Relaxed point defects in AlSiCN (Pmc21)

Each is one defect in a periodic cell, named by the atoms that it adds and removes. Nearby atoms may have rearranged, and its site needn't be the most stable one. Unless it was free, the lattice is the bulk crystal's, which may come from another functional.

One interstitial Al atom (Al17C16N16Si16, charge +2, atomic moments summing to 0.4 μB), loosely relaxed in r2SCAN+rVV10:
65
Lattice="-6.1807 5.3918 4.9738 -6.1807 5.3918 -4.9738 -6.1807 -5.3918 4.9738" pbc="T T T"
N -7.738 4.625 -3.135
Al -6.183 3.65 -2.542
Si -7.737 6.318 -2.52
N -10.868 0.788 -0.682
N -4.607 0.788 -0.682
N -1.557 0.802 -0.663
N -10.849 6.223 -0.657
N -7.738 6.277 -0.696
C -9.286 3.737 -0.549
C -6.19 3.737 -0.547
Al -9.328 1.746 -0.242
Al -6.148 1.745 -0.241
Si -7.739 4.633 -0.165
Al -3.098 1.796 -0.033
Si -10.844 4.529 -0.011
Al -12.374 7.178 0.024
Al -9.299 7.202 -0.035
Al -7.739 2.745 1.193
N -10.793 -0.764 1.839
N -7.738 -0.822 1.831
N -4.683 -0.762 1.84
N -13.919 4.582 1.808
N -10.866 4.606 1.819
C -12.359 1.717 1.941
C -9.244 1.745 1.939
C -6.234 1.746 1.939
C -3.117 1.717 1.942
N -7.737 4.521 1.855
C -9.274 7.063 1.934
C -12.373 7.105 2.001
Al -3.111 -1.742 2.43
Al -9.282 -1.805 2.456
Al -6.194 -1.805 2.456
Si -10.823 0.906 2.494
Si -4.653 0.908 2.494
Al -12.396 3.62 2.457
Si -13.919 6.247 2.469
Si -10.819 6.275 2.473
Si -7.737 6.264 2.495
Si -7.738 0.773 2.58
Al -9.449 3.688 2.622
Al -6.026 3.689 2.624
N -10.807 0.831 4.316
N -13.919 6.129 4.263
C -9.283 -1.696 4.425
C -6.192 -1.695 4.424
N -7.738 0.799 4.357
C -15.473 3.705 4.439
C -12.362 3.705 4.438
C -9.293 3.699 4.527
C -6.182 3.699 4.529
Al -6.197 -3.596 4.94
Al -12.357 1.81 4.938
Si -10.812 -0.864 4.962
Si -7.738 -0.908 4.98
Al -9.283 1.786 4.997
Si -16.989 4.529 5.009
Si -13.918 4.493 4.969
Si -10.847 4.529 5.01
Si -7.738 4.536 5.002
N -10.79 -0.786 6.792
C -12.382 1.672 6.907
C -9.285 1.713 6.974
Al -9.26 -1.772 7.431
Si -10.837 0.883 7.447

One interstitial Si atom (Al16C16N16Si17, charge +4), loosely relaxed in r2SCAN+rVV10:
65
Lattice="-6.1807 5.3918 4.9738 -6.1807 5.3918 -4.9738 -6.1807 -5.3918 4.9738" pbc="T T T"
N -7.724 4.623 -3.145
Al -6.184 3.691 -2.583
Si -7.725 6.299 -2.484
Al -9.434 1.763 -0.753
N -1.544 0.784 -0.665
Al -6.017 1.763 -0.736
N -10.837 6.184 -0.662
N -7.725 6.234 -0.673
N -7.727 0.878 -0.57
C -9.214 3.686 -0.519
C -6.232 3.69 -0.522
Al -9.273 7.206 -0.064
Al -3.062 1.77 -0.002
Si -10.827 4.486 0.015
Si -7.723 4.62 -0.021
Al -12.338 7.154 0.06
Si -7.733 2.25 0.898
N -10.78 -0.781 1.849
N -10.799 4.546 1.827
N -7.726 4.541 1.832
N -7.725 -0.837 1.9
N -4.67 -0.782 1.85
N -13.905 4.556 1.861
C -9.248 7.071 1.905
C -12.339 1.7 1.972
C -9.139 1.715 1.979
C -6.314 1.715 1.968
C -3.112 1.7 1.971
C -12.325 7.073 2.105
Al -3.083 -1.7 2.386
Si -13.905 6.207 2.438
Si -10.705 6.196 2.442
Al -9.271 -1.825 2.477
Al -6.179 -1.825 2.477
Si -10.789 0.892 2.474
Si -4.662 0.893 2.471
Al -12.357 3.597 2.487
Si -7.726 6.277 2.495
Al -9.297 3.637 2.582
Al -6.154 3.636 2.577
Si -7.725 0.734 2.711
N -10.794 0.793 4.313
N -17.113 6.136 4.273
N -10.698 6.137 4.274
C -9.274 -1.725 4.452
C -6.174 -1.727 4.452
N -7.723 0.77 4.477
C -15.442 3.742 4.455
C -12.369 3.743 4.455
C -9.274 3.655 4.535
C -6.175 3.654 4.531
Al -12.359 1.815 4.91
Al -6.207 -3.622 4.973
Si -7.724 -0.953 5.022
Si -10.803 -0.905 4.988
Al -9.29 1.762 5.032
Si -16.989 4.506 5.007
Si -10.822 4.507 5.007
Si -7.724 4.515 4.992
Si -13.906 4.503 5.055
N -10.832 -0.846 6.8
C -12.385 1.679 6.878
C -9.306 1.681 7.077
Si -10.928 0.802 7.414
Al -9.274 -1.794 7.461

One interstitial Si atom (Al16C16N16Si17, charge +3, atomic moments summing to 0.6 μB), loosely relaxed in r2SCAN+rVV10:
65
Lattice="-6.1807 5.3918 4.9738 -6.1807 5.3918 -4.9738 -6.1807 -5.3918 4.9738" pbc="T T T"
N -7.724 4.623 -3.158
Al -6.172 3.706 -2.591
Si -7.725 6.284 -2.464
N -1.544 0.8 -0.662
Al -9.427 1.811 -0.732
Al -6.022 1.811 -0.719
N -7.725 6.197 -0.657
N -7.726 0.843 -0.592
C -9.284 3.74 -0.59
C -6.165 3.741 -0.59
N -10.849 6.207 -0.649
Al -9.265 7.184 -0.056
Al -3.068 1.775 -0.002
Si -10.832 4.505 -0.007
Si -7.724 4.525 -0.004
Al -12.341 7.173 0.062
Si -7.73 2.137 0.967
N -10.771 -0.779 1.828
N -4.679 -0.78 1.828
N -10.801 4.549 1.818
N -7.725 -0.853 1.894
N -13.906 4.55 1.869
N -7.725 4.586 1.856
C -9.255 7.079 1.914
C -12.34 1.692 1.973
C -9.157 1.677 2.023
C -6.294 1.677 2.017
C -3.111 1.692 1.973
C -12.332 7.08 2.098
Al -3.097 -1.685 2.38
Si -10.717 6.2 2.443
Al -9.277 -1.825 2.476
Al -6.173 -1.825 2.475
Si -10.793 0.881 2.489
Si -4.658 0.881 2.488
Al -12.351 3.591 2.485
Si -13.905 6.206 2.453
Si -7.725 6.287 2.491
Al -9.282 3.639 2.553
Al -6.169 3.638 2.55
Si -7.724 0.699 2.745
N -10.781 0.815 4.325
N -17.097 6.146 4.271
N -10.714 6.145 4.272
C -9.265 -1.716 4.452
C -6.184 -1.716 4.451
N -7.724 0.771 4.499
C -15.443 3.723 4.451
C -12.368 3.723 4.451
C -9.274 3.671 4.517
C -6.175 3.67 4.516
Al -12.367 1.792 4.917
Al -6.201 -3.617 4.972
Si -7.724 -0.953 5.037
Si -10.798 -0.887 4.967
Al -9.288 1.781 5.035
Si -16.982 4.511 4.994
Si -13.906 4.488 5.039
Si -10.829 4.511 4.995
Si -7.724 4.528 4.982
N -10.829 -0.843 6.792
C -12.376 1.687 6.887
C -9.299 1.687 7.071
Si -10.916 0.808 7.416
Al -9.28 -1.801 7.459

N in place of one Al atom (Al15C16N17Si16, charge +2), loosely relaxed in r2SCAN+rVV10:
64
Lattice="-6.1807 5.3918 4.9738 -6.1807 5.3918 -4.9738 -6.1807 -5.3918 4.9738" pbc="T T T"
N -7.704 4.614 -3.178
Al -6.181 3.601 -2.546
Si -7.829 6.231 -2.522
N -7.708 0.787 -0.661
N -4.654 0.788 -0.661
N -10.847 6.136 -0.667
N -7.692 6.203 -0.733
C -9.249 3.678 -0.574
C -6.181 3.674 -0.571
Al -9.283 1.75 -0.065
Al -3.08 1.751 -0.064
Al -6.181 1.773 -0.034
Si -7.698 4.505 -0.016
Al -9.26 7.17 -0.041
Si -10.67 4.549 0.064
N -12.37 2.449 0.544
C -12.366 1.864 1.705
N -10.839 -0.778 1.796
N -13.926 4.59 1.834
N -10.797 4.589 1.834
N -7.724 4.585 1.793
N -7.704 -0.832 1.85
N -4.659 -0.832 1.85
C -9.238 1.706 1.931
C -6.182 1.689 1.945
C -3.125 1.705 1.932
C -12.362 7.074 1.945
C -9.267 7.073 1.924
Al -6.181 -1.866 2.376
Al -9.28 -1.804 2.409
Al -3.082 -1.803 2.408
Al -6.181 3.608 2.44
Si -10.713 0.839 2.454
Si -7.703 0.855 2.478
Si -4.66 0.855 2.478
Al -9.23 3.606 2.482
Al -12.362 3.793 2.546
Si -13.919 6.301 2.5
Si -10.805 6.302 2.501
Si -7.73 6.253 2.54
N -10.851 0.812 4.241
N -7.696 0.745 4.308
N -16.873 6.131 4.267
N -7.848 6.133 4.27
C -9.294 -1.714 4.401
C -6.181 3.682 4.418
C -15.45 3.667 4.455
C -12.361 3.672 4.455
C -9.273 3.669 4.453
C -6.181 -1.96 4.688
Al -9.282 1.78 4.932
Al -6.181 1.793 4.947
Si -17.01 4.542 4.921
Si -7.712 4.542 4.923
Si -10.844 -0.887 4.958
Si -7.872 -0.842 5.038
Al -12.362 1.771 4.973
Si -13.922 4.505 4.971
Si -10.801 4.506 4.971
N -10.818 -0.807 6.766
C -12.362 1.656 6.934
C -9.276 1.682 6.896
Al -9.313 -1.786 7.456
Si -10.812 0.861 7.514

N in place of one Al atom (Al15C16N17Si16, charge -2), loosely relaxed in r2SCAN+rVV10:
64
Lattice="-6.1807 5.3918 4.9738 -6.1807 5.3918 -4.9738 -6.1807 -5.3918 4.9738" pbc="T T T"
N -7.728 4.6 -3.174
Si -7.704 6.316 -2.602
Al -6.193 3.615 -2.546
N -7.676 6.207 -0.739
N -7.761 0.809 -0.631
N -4.659 0.823 -0.629
C -6.201 3.679 -0.565
N -10.82 6.193 -0.649
C -9.289 3.733 -0.547
Al -6.233 1.774 -0.025
Al -3.062 1.776 -0.047
Al -9.631 1.873 0.038
Si -7.729 4.515 -0.032
Al -9.245 7.138 -0.035
Si -10.828 4.498 0.095
N -11.751 2.569 0.565
N -10.825 -0.796 1.811
C -12.306 1.836 1.828
N -7.727 4.586 1.801
N -7.714 -0.818 1.855
N -4.66 -0.819 1.863
C -3.11 1.697 1.934
N -13.929 4.587 1.87
N -10.786 4.658 1.897
C -9.261 7.095 1.947
C -9.269 1.7 1.98
C -6.186 1.684 1.955
C -12.376 7.084 1.969
Al -9.272 -1.781 2.441
Al -3.093 -1.784 2.449
Al -6.189 3.601 2.447
Si -10.816 0.891 2.471
Si -7.727 0.863 2.485
Si -4.64 0.865 2.505
Al -9.269 3.622 2.481
Al -12.327 3.666 2.482
Si -13.94 6.281 2.543
Si -10.808 6.314 2.529
Si -7.722 6.265 2.549
Al -6.187 -1.871 2.559
N -16.825 5.987 4.175
N -10.851 0.792 4.288
N -7.719 0.763 4.314
N -7.866 6.114 4.27
C -9.29 -1.692 4.426
C -6.196 3.657 4.428
C -15.428 3.622 4.466
C -12.367 3.721 4.456
C -9.295 3.67 4.459
C -6.197 -1.77 4.622
Al -9.285 1.768 4.929
Si -16.994 4.486 4.93
Si -7.73 4.533 4.939
Si -10.844 -0.901 4.956
Si -7.759 -0.896 5.03
Al -12.366 1.808 4.957
Al -6.185 1.761 4.959
Si -13.922 4.525 4.984
Si -10.828 4.518 4.997
N -10.824 -0.838 6.758
C -12.359 1.662 6.919
C -9.278 1.694 6.892
Al -9.285 -1.795 7.462
Si -10.811 0.84 7.48

N in place of one Al atom (Al15C16N17Si16, charge -4), loosely relaxed in r2SCAN+rVV10:
64
Lattice="-6.1807 5.3918 4.9738 -6.1807 5.3918 -4.9738 -6.1807 -5.3918 4.9738" pbc="T T T"
N -7.752 4.536 -3.159
Al -6.181 3.604 -2.544
Si -7.744 6.212 -2.446
N -7.749 0.847 -0.652
N -4.616 0.85 -0.652
N -7.748 6.131 -0.621
N -10.718 6.265 -0.634
C -9.285 3.685 -0.53
C -6.181 3.674 -0.548
Al -9.443 1.786 -0.004
Al -6.185 1.77 -0.018
Al -2.942 1.781 -0.014
Si -10.86 4.485 0.009
Si -7.735 4.472 0.021
Al -9.223 7.181 0.002
N -12.323 2.488 0.974
N -10.792 -0.855 1.814
N -7.765 -0.798 1.775
N -4.595 -0.799 1.776
N -7.72 4.548 1.824
N -13.945 4.646 1.839
N -10.775 4.654 1.845
C -9.282 1.667 1.961
C -6.181 1.673 1.967
C -3.08 1.668 1.954
C -12.362 7.081 1.952
C -9.244 7.104 1.959
C -12.358 1.616 2.237
Al -6.181 -1.775 2.398
Al -12.358 3.635 2.374
Al -9.243 -1.798 2.464
Al -3.117 -1.8 2.467
Si -10.796 0.817 2.535
Si -7.724 0.844 2.529
Si -4.637 0.843 2.53
Al -9.296 3.59 2.453
Al -6.181 3.583 2.477
Si -13.933 6.297 2.505
Si -10.79 6.302 2.504
Si -7.702 6.264 2.526
C -6.183 -1.167 4.14
N -16.867 6.047 4.221
N -7.854 6.055 4.229
N -7.824 0.877 4.341
C -9.258 -1.707 4.442
N -10.791 0.739 4.36
C -15.417 3.656 4.424
C -9.305 3.66 4.424
C -12.361 3.781 4.418
C -6.181 3.645 4.45
Al -12.361 1.802 4.789
Al -6.18 1.713 4.926
Si -16.986 4.5 4.936
Si -13.92 4.548 4.946
Si -10.803 4.549 4.947
Si -7.736 4.504 4.938
Si -10.808 -0.921 4.996
Si -7.688 -0.893 4.974
Al -9.319 1.793 4.977
N -10.822 -0.847 6.797
C -12.361 1.684 6.846
C -9.296 1.71 6.931
Al -9.247 -1.804 7.427
Si -10.839 0.869 7.496

N in place of one Al atom (Al15C16N17Si16, charge +3, atomic moments summing to 0.7 μB), loosely relaxed in r2SCAN+rVV10:
64
Lattice="-6.1807 5.3918 4.9738 -6.1807 5.3918 -4.9738 -6.1807 -5.3918 4.9738" pbc="T T T"
N -7.701 4.61 -3.174
Al -6.181 3.595 -2.533
Si -7.836 6.223 -2.512
N -7.716 0.791 -0.662
N -4.647 0.791 -0.663
N -10.847 6.142 -0.667
N -7.693 6.204 -0.731
C -9.254 3.68 -0.573
C -6.181 3.677 -0.567
Al -9.28 1.767 -0.054
Al -3.082 1.766 -0.054
Al -6.181 1.779 -0.034
Si -7.7 4.504 -0.019
Al -9.266 7.168 -0.049
Si -10.668 4.559 0.067
N -12.365 2.48 0.562
C -12.363 1.864 1.698
N -10.841 -0.781 1.799
N -13.926 4.595 1.835
N -10.797 4.594 1.835
N -7.723 4.578 1.789
N -7.706 -0.829 1.85
N -4.657 -0.829 1.851
C -9.241 1.705 1.933
C -6.181 1.685 1.941
C -3.122 1.705 1.934
C -12.362 7.077 1.946
C -9.266 7.077 1.918
Al -6.181 -1.857 2.371
Al -9.275 -1.802 2.416
Al -3.087 -1.801 2.416
Al -6.181 3.597 2.431
Si -10.707 0.832 2.462
Si -7.702 0.855 2.48
Si -4.661 0.855 2.48
Al -9.236 3.606 2.471
Al -12.361 3.803 2.549
Si -7.73 6.235 2.516
Si -13.917 6.301 2.5
Si -10.805 6.301 2.5
N -10.85 0.812 4.243
N -7.695 0.75 4.307
N -16.866 6.103 4.255
N -7.856 6.105 4.257
C -9.289 -1.712 4.402
C -15.446 3.68 4.443
C -9.277 3.679 4.444
C -6.181 3.671 4.411
C -12.362 3.674 4.459
C -6.181 -1.951 4.688
Al -9.277 1.776 4.924
Al -6.181 1.784 4.95
Si -17.022 4.519 4.945
Si -7.701 4.521 4.945
Si -10.843 -0.888 4.954
Si -7.874 -0.833 5.041
Al -12.362 1.773 4.969
Si -13.92 4.518 4.98
Si -10.803 4.518 4.98
N -10.82 -0.813 6.762
C -12.362 1.66 6.94
C -9.277 1.685 6.893
Al -9.307 -1.786 7.444
Si -10.813 0.843 7.487

N in place of one Al atom (Al15C16N17Si16, charge +1, atomic moments summing to 0.7 μB), loosely relaxed in r2SCAN+rVV10:
64
Lattice="-6.1807 5.3918 4.9738 -6.1807 5.3918 -4.9738 -6.1807 -5.3918 4.9738" pbc="T T T"
N -7.709 4.615 -3.177
Al -6.181 3.606 -2.549
Si -7.808 6.259 -2.536
N -7.708 0.784 -0.661
N -4.654 0.784 -0.66
N -10.842 6.14 -0.669
N -7.693 6.201 -0.73
C -9.244 3.681 -0.569
C -6.181 3.677 -0.571
Al -9.287 1.754 -0.064
Al -3.075 1.754 -0.064
Al -6.181 1.774 -0.037
Si -10.701 4.523 0.041
Si -7.701 4.503 -0.022
Al -9.261 7.159 -0.043
N -12.37 2.487 0.589
C -12.363 1.822 1.731
N -10.834 -0.777 1.796
N -13.933 4.592 1.835
N -10.791 4.592 1.836
N -7.723 4.585 1.792
N -7.699 -0.834 1.852
N -4.663 -0.835 1.852
C -9.232 1.703 1.93
C -6.181 1.688 1.942
C -3.13 1.703 1.93
C -12.362 7.073 1.944
C -9.267 7.077 1.923
Al -6.181 -1.864 2.428
Al -9.283 -1.799 2.416
Al -3.079 -1.799 2.416
Si -10.735 0.868 2.437
Al -6.181 3.609 2.437
Si -7.704 0.86 2.476
Si -4.658 0.86 2.476
Al -9.234 3.606 2.476
Al -12.362 3.787 2.523
Si -13.921 6.294 2.496
Si -10.802 6.294 2.496
Si -7.732 6.254 2.541
N -10.85 0.81 4.243
N -7.701 0.75 4.305
N -16.865 6.122 4.263
N -7.858 6.122 4.263
C -9.299 -1.711 4.405
C -12.362 3.669 4.441
C -6.181 3.68 4.417
C -15.448 3.658 4.452
C -9.275 3.659 4.452
C -6.181 -1.889 4.715
Al -9.281 1.768 4.931
Al -6.181 1.786 4.942
Si -17.006 4.54 4.923
Si -7.717 4.54 4.924
Si -10.841 -0.889 4.952
Si -7.841 -0.868 5.015
Al -12.362 1.768 4.973
Si -13.92 4.497 4.97
Si -10.803 4.498 4.97
N -10.82 -0.807 6.766
C -12.362 1.662 6.938
C -9.276 1.686 6.897
Al -9.309 -1.786 7.449
Si -10.811 0.862 7.515

N in place of one Al atom (Al15C16N17Si16, charge -1, atomic moments summing to 0.6 μB), loosely relaxed in r2SCAN+rVV10:
64
Lattice="-6.1807 5.3918 4.9738 -6.1807 5.3918 -4.9738 -6.1807 -5.3918 4.9738" pbc="T T T"
N -7.718 4.619 -3.172
Si -7.737 6.321 -2.592
Al -6.19 3.617 -2.541
N -10.828 6.183 -0.655
N -7.682 6.214 -0.74
N -7.75 0.807 -0.629
N -4.663 0.804 -0.64
C -9.273 3.715 -0.55
C -6.195 3.684 -0.561
Al -3.075 1.768 -0.051
Al -9.436 1.808 -0.007
Al -6.213 1.778 -0.023
Si -7.722 4.519 -0.029
Al -9.25 7.15 -0.035
Si -10.787 4.521 0.054
N -11.864 2.489 0.539
N -10.829 -0.788 1.812
C -12.319 1.86 1.785
N -7.73 4.59 1.8
N -7.703 -0.829 1.872
N -4.663 -0.821 1.866
C -3.126 1.708 1.936
N -13.941 4.594 1.873
N -10.795 4.623 1.868
C -9.269 7.088 1.942
C -9.253 1.697 1.967
C -6.19 1.687 1.957
C -12.374 7.081 1.967
Al -9.28 -1.787 2.441
Al -3.086 -1.779 2.44
Al -6.192 3.608 2.447
Si -10.801 0.895 2.455
Si -7.72 0.858 2.496
Si -4.649 0.87 2.494
Al -9.26 3.614 2.479
Al -12.358 3.712 2.518
Si -13.939 6.289 2.529
Si -10.809 6.295 2.514
Al -6.175 -1.87 2.558
Si -7.728 6.264 2.55
N -16.836 6.042 4.212
N -7.707 0.749 4.324
N -10.853 0.804 4.275
N -7.869 6.12 4.271
C -9.299 -1.7 4.426
C -6.193 3.669 4.429
C -15.44 3.641 4.47
C -12.369 3.704 4.462
C -9.289 3.664 4.461
C -6.19 -1.807 4.671
Al -9.283 1.764 4.934
Si -17.002 4.511 4.937
Si -7.728 4.541 4.939
Si -10.843 -0.89 4.957
Si -7.786 -0.906 5.038
Al -12.366 1.796 4.974
Al -6.189 1.774 4.96
Si -13.923 4.513 4.996
Si -10.821 4.508 4.995
N -10.828 -0.821 6.766
C -12.364 1.668 6.932
C -9.281 1.699 6.901
Al -9.303 -1.785 7.465
Si -10.816 0.853 7.497

N in place of one Al atom (Al15C16N17Si16, charge -3, atomic moments summing to 0.6 μB), loosely relaxed in r2SCAN+rVV10:
64
Lattice="-6.1807 5.3918 4.9738 -6.1807 5.3918 -4.9738 -6.1807 -5.3918 4.9738" pbc="T T T"
N -7.762 4.533 -3.151
Al -6.186 3.598 -2.545
Si -7.771 6.209 -2.472
N -7.749 0.832 -0.655
N -4.638 0.837 -0.659
N -10.749 6.256 -0.657
C -6.187 3.681 -0.551
N -7.74 6.148 -0.645
C -9.288 3.691 -0.527
Al -9.439 1.788 -0.001
Al -6.197 1.776 -0.025
Al -3 1.777 -0.04
Si -10.849 4.514 -0.003
Si -7.738 4.482 0.015
Al -9.236 7.177 -0.01
N -12.082 2.511 1.176
N -10.77 -0.898 1.816
N -7.738 -0.805 1.779
N -4.62 -0.798 1.783
N -13.954 4.649 1.821
N -7.726 4.558 1.823
N -10.772 4.692 1.829
C -3.089 1.685 1.934
C -12.37 7.082 1.949
C -9.276 1.66 1.962
C -6.184 1.681 1.958
C -9.239 7.105 1.953
C -12.335 1.489 2.091
Al -6.181 -1.787 2.44
Al -9.307 3.593 2.439
Al -12.361 3.757 2.4
Al -9.227 -1.808 2.461
Al -3.125 -1.8 2.467
Si -10.757 0.757 2.523
Si -7.723 0.853 2.507
Si -4.636 0.863 2.504
Al -6.189 3.593 2.475
Si -13.944 6.305 2.501
Si -10.79 6.321 2.494
Si -7.709 6.264 2.54
C -6.197 -1.32 4.239
N -16.882 6.061 4.24
N -10.802 0.753 4.347
N -7.802 0.873 4.325
N -7.845 6.09 4.258
C -9.267 -1.697 4.438
C -15.426 3.653 4.416
C -12.364 3.731 4.393
C -9.301 3.67 4.417
C -6.187 3.663 4.448
Al -6.184 1.745 4.929
Al -12.365 1.778 4.871
Si -16.987 4.501 4.937
Si -13.925 4.531 4.945
Si -10.807 4.533 4.946
Si -7.739 4.519 4.943
Si -10.818 -0.913 4.993
Si -7.715 -0.852 4.951
Al -9.312 1.799 4.963
N -10.829 -0.837 6.796
C -12.363 1.681 6.874
C -9.303 1.71 6.923
Al -9.262 -1.793 7.421
Si -10.837 0.868 7.508

N in place of one Si atom (Al16C16N17Si15, charge +1), loosely relaxed in r2SCAN+rVV10:
64
Lattice="-6.1807 5.3918 4.9738 -6.1807 5.3918 -4.9738 -6.1807 -5.3918 4.9738" pbc="T T T"
N -7.713 4.607 -3.125
Al -6.184 3.606 -2.511
Si -7.723 6.292 -2.487
N -10.822 0.779 -0.655
N -10.822 5.962 -0.694
N -7.732 6.225 -0.659
N -7.764 0.825 -0.644
N -1.52 0.825 -0.644
N -4.641 0.871 -0.613
C -9.559 3.827 -0.553
C -6.252 3.708 -0.525
N -10.822 4.481 -0.465
Al -12.304 1.809 -0.04
Al -9.34 1.809 -0.039
Al -6.201 1.793 -0.014
Al -3.083 1.795 -0.014
Si -7.794 4.585 0.013
Al -9.288 7.13 -0.007
N -10.822 -0.795 1.841
N -7.75 -0.786 1.848
N -4.641 -0.793 1.766
N -13.885 4.591 1.824
N -7.76 4.591 1.824
C -12.368 1.729 1.942
C -9.277 1.728 1.944
C -6.187 1.697 1.968
C -3.095 1.698 1.968
C -12.357 7.089 1.964
C -9.289 7.088 1.964
N -10.822 4.574 2.129
Al -6.174 -1.771 2.29
Al -3.108 -1.771 2.287
Si -4.641 0.856 2.419
Al -9.28 -1.786 2.462
Si -10.823 0.898 2.48
Si -7.74 0.9 2.486
Al -12.332 3.631 2.511
Al -9.312 3.631 2.512
Al -6.196 3.608 2.454
Si -10.823 6.229 2.519
Si -13.893 6.273 2.503
Si -7.752 6.273 2.503
N -10.822 0.812 4.317
N -7.732 0.832 4.314
C -9.21 -1.682 4.448
C -5.904 -1.564 4.42
C -15.473 3.669 4.443
C -6.171 3.669 4.443
C -12.399 3.698 4.505
C -9.245 3.699 4.506
Si -10.823 4.548 4.904
Si -10.822 -0.874 4.98
Si -7.668 -0.806 4.988
Al -6.177 1.739 4.967
Al -12.369 1.79 4.961
Al -9.275 1.789 4.96
Si -17.003 4.495 4.989
Si -13.942 4.517 4.989
Si -7.701 4.518 4.989
N -10.822 -0.807 6.8
C -12.37 1.683 6.957
C -9.275 1.683 6.955
Al -9.267 -1.784 7.428
Si -10.822 0.859 7.48

N in place of one Si atom (Al16C16N17Si15, charge -1, atomic moments summing to 1.3 μB), loosely relaxed in r2SCAN+rVV10:
64
Lattice="-6.1807 5.3918 4.9738 -6.1807 5.3918 -4.9738 -6.1807 -5.3918 4.9738" pbc="T T T"
N -7.728 4.6 -3.131
Al -6.194 3.607 -2.517
Si -7.745 6.284 -2.483
N -10.819 6.436 -0.76
N -10.819 0.786 -0.655
N -7.727 0.81 -0.662
N -1.55 0.81 -0.662
N -7.762 6.204 -0.656
N -4.638 0.859 -0.627
C -9.483 3.666 -0.586
C -6.249 3.722 -0.536
N -10.819 4.001 -0.29
Al -9.285 1.741 -0.013
Al -6.191 1.801 -0.037
Al -3.086 1.801 -0.036
Si -7.841 4.539 0.015
Al -12.307 7.179 -0.03
Al -9.331 7.179 -0.03
N -10.819 -0.808 1.837
N -7.73 -0.793 1.843
N -4.638 -0.762 1.807
N -13.872 4.585 1.832
N -7.767 4.585 1.831
C -6.206 1.715 1.913
C -3.071 1.715 1.913
C -12.364 1.696 1.966
C -9.275 1.696 1.966
C -12.359 7.097 1.96
C -9.28 7.097 1.961
N -10.819 4.562 2.131
Al -6.154 -1.777 2.36
Al -3.122 -1.777 2.36
Al -9.264 -1.785 2.457
Si -10.819 0.876 2.494
Si -7.712 0.892 2.491
Si -4.639 0.941 2.518
Al -12.324 3.617 2.509
Al -9.314 3.617 2.509
Al -6.205 3.604 2.458
Si -10.819 6.223 2.491
Si -13.89 6.271 2.487
Si -7.749 6.271 2.487
N -10.819 0.802 4.321
N -7.695 0.812 4.318
C -9.208 -1.67 4.438
C -5.974 -1.725 4.387
C -15.442 3.723 4.442
C -6.196 3.723 4.442
C -12.382 3.683 4.503
C -9.256 3.684 4.503
Al -6.172 -3.651 4.96
Si -10.819 -0.88 4.977
Si -7.616 -0.852 4.989
Al -12.384 1.768 4.953
Al -9.254 1.768 4.953
Si -17 4.497 4.977
Si -13.912 4.521 4.989
Si -10.819 4.547 4.951
Si -7.726 4.521 4.99
N -10.819 -0.819 6.8
C -12.365 1.669 6.929
C -9.273 1.668 6.929
Al -9.253 -1.788 7.432
Si -10.819 0.859 7.467

N in place of one Si atom (Al16C16N17Si15, charge -3), loosely relaxed in r2SCAN+rVV10:
64
Lattice="-6.1807 5.3918 4.9738 -6.1807 5.3918 -4.9738 -6.1807 -5.3918 4.9738" pbc="T T T"
N -7.72 4.614 -3.148
Al -6.202 3.62 -2.508
Si -7.729 6.294 -2.487
N -7.764 0.822 -0.651
N -1.513 0.822 -0.651
N -7.728 6.228 -0.656
N -10.819 6.43 -0.749
N -4.638 0.881 -0.611
C -9.354 3.72 -0.599
C -6.237 3.742 -0.531
N -10.819 3.269 -0.379
Al -12.223 1.841 -0.049
Al -9.416 1.841 -0.049
Al -6.222 1.816 -0.034
Al -3.055 1.816 -0.034
Si -7.846 4.548 0.03
Al -12.318 7.146 -0.022
Al -9.32 7.146 -0.022
N -10.819 -0.809 1.834
N -7.738 -0.778 1.825
N -4.639 -0.76 1.81
C -12.356 1.712 1.949
C -9.283 1.712 1.949
C -6.207 1.714 1.918
C -3.07 1.714 1.918
N -13.904 4.608 1.861
N -7.734 4.609 1.86
C -12.37 7.104 1.978
C -9.268 7.104 1.978
N -10.819 4.601 2.107
Al -6.156 -1.762 2.439
Al -3.121 -1.762 2.439
Al -9.255 -1.772 2.466
Si -10.819 0.893 2.483
Si -7.729 0.902 2.487
Si -4.639 0.93 2.534
Al -12.317 3.644 2.465
Al -9.321 3.644 2.464
Al -6.201 3.602 2.469
Si -10.819 6.238 2.506
Si -13.915 6.287 2.514
Si -7.723 6.287 2.513
N -10.819 0.82 4.318
N -7.73 0.836 4.319
N -17 6.058 4.281
C -9.22 -1.65 4.443
C -6.102 -1.671 4.375
C -15.433 3.682 4.453
C -12.379 3.71 4.477
C -9.259 3.709 4.476
C -6.205 3.682 4.452
Si -10.819 -0.869 4.973
Si -7.611 -0.844 5.004
Al -12.375 1.8 4.952
Al -9.263 1.799 4.952
Si -17 4.449 4.967
Si -13.92 4.534 4.981
Si -7.719 4.534 4.981
Si -10.819 4.561 4.96
N -10.819 -0.824 6.794
C -12.352 1.689 6.924
C -9.286 1.689 6.924
Al -9.257 -1.79 7.443
Si -10.819 0.861 7.469
